Relaxed structures: PtSe2 on BiOI

In the stack, the two sheets are strained by up to about 3% to share a cell.

The stack (Bi24I24O24Pt16Se32), relaxed in r2SCAN+rVV10:
120
Lattice="12.6917 0 0 5.72 14.9548 0 0 0 26.4176" pbc="T T F"
I 10.815 0.622 6.99
I 7.061 1.869 6.99
I 3.307 3.116 6.991
I 12.245 4.362 6.991
I 8.491 5.609 6.99
I 4.737 6.855 6.991
I 13.675 8.101 6.991
I 9.921 9.347 6.991
I 6.167 10.593 6.991
I 15.105 11.838 6.991
I 11.351 13.085 6.991
I 7.597 14.332 6.991
Bi 4.469 0.624 8.853
Bi 0.715 1.87 8.853
Bi 9.653 3.115 8.852
Bi 5.899 4.361 8.852
Bi 2.145 5.607 8.853
Bi 11.082 6.853 8.853
Bi 7.329 8.1 8.853
Bi 3.576 9.346 8.852
Bi 12.513 10.593 8.852
Bi 8.759 11.841 8.852
Bi 5.004 13.087 8.852
Bi 13.943 14.332 8.853
O 6.346 -0.001 10.085
O 2.591 1.246 10.085
O 8.938 1.247 10.07
O 5.183 2.494 10.07
O 11.528 2.492 10.085
O 1.43 3.739 10.07
O 7.776 3.739 10.086
O 4.024 4.986 10.086
O 10.369 4.985 10.071
O 6.614 6.231 10.072
O 12.961 6.232 10.087
O 2.86 7.478 10.072
O 9.206 7.478 10.087
O 5.452 8.724 10.088
O 11.799 8.725 10.073
O 8.044 9.97 10.073
O 14.389 9.97 10.088
O 4.29 11.216 10.073
O 10.635 11.216 10.087
O 6.881 12.462 10.087
O 13.227 12.462 10.072
O 9.473 13.707 10.071
O 15.82 13.707 10.086
O 5.72 14.953 10.07
Bi 10.815 0.624 11.305
Bi 7.064 1.87 11.305
Bi 3.309 3.116 11.302
Bi 12.243 4.363 11.302
Bi 8.487 5.608 11.305
Bi 4.736 6.853 11.305
Bi 13.676 8.101 11.303
Bi 9.92 9.348 11.303
Bi 6.167 10.593 11.305
Bi 15.107 11.839 11.304
Bi 11.352 13.084 11.302
Bi 7.596 14.331 11.303
I 4.467 0.632 13.145
I 13.397 1.866 13.148
I 9.647 3.11 13.166
I 5.905 4.362 13.17
I 2.158 5.606 13.16
I 11.09 6.843 13.16
I 7.33 8.093 13.17
I 16.264 9.35 13.174
I 12.508 10.599 13.172
I 8.755 11.839 13.174
I 5.005 13.087 13.175
I 13.946 14.342 13.163
Se 4.526 0.192 16.788
Se 10.871 0.201 16.761
Se 1.28 2.07 16.787
Se 7.616 2.067 16.761
Se 4.363 3.934 16.769
Se 10.721 3.941 16.773
Se 7.466 5.806 16.763
Se 13.802 5.808 16.779
Se 4.215 7.672 16.764
Se 10.554 7.684 16.78
Se 13.657 9.541 16.77
Se 7.305 9.552 16.771
Se 10.407 11.414 16.772
Se 16.744 11.412 16.766
Se 7.152 13.287 16.767
Se 13.492 13.275 16.776
Pt 0.309 0.169 18.09
Pt 6.658 0.169 18.094
Pt 3.406 2.039 18.1
Pt 9.75 2.039 18.084
Pt 6.499 3.909 18.085
Pt 12.845 3.911 18.1
Pt 3.248 5.778 18.09
Pt 9.594 5.779 18.091
Pt 6.344 7.648 18.086
Pt 12.687 7.649 18.095
Pt 9.436 9.519 18.094
Pt 15.785 9.515 18.088
Pt 6.185 11.388 18.088
Pt 12.533 11.383 18.094
Pt 9.28 13.253 18.095
Pt 15.627 13.255 18.086
Se 2.438 0.139 19.414
Se 8.79 0.142 19.409
Se 5.541 2.013 19.413
Se 11.877 2.009 19.411
Se 2.286 3.882 19.415
Se 8.628 3.879 19.407
Se 5.38 5.75 19.408
Se 11.723 5.752 19.414
Se 8.471 7.62 19.411
Se 14.82 7.619 19.412
Se 5.224 9.489 19.409
Se 11.565 9.488 19.415
Se 8.312 11.358 19.414
Se 14.667 11.357 19.41
Se 5.063 13.228 19.41
Se 11.413 13.226 19.413
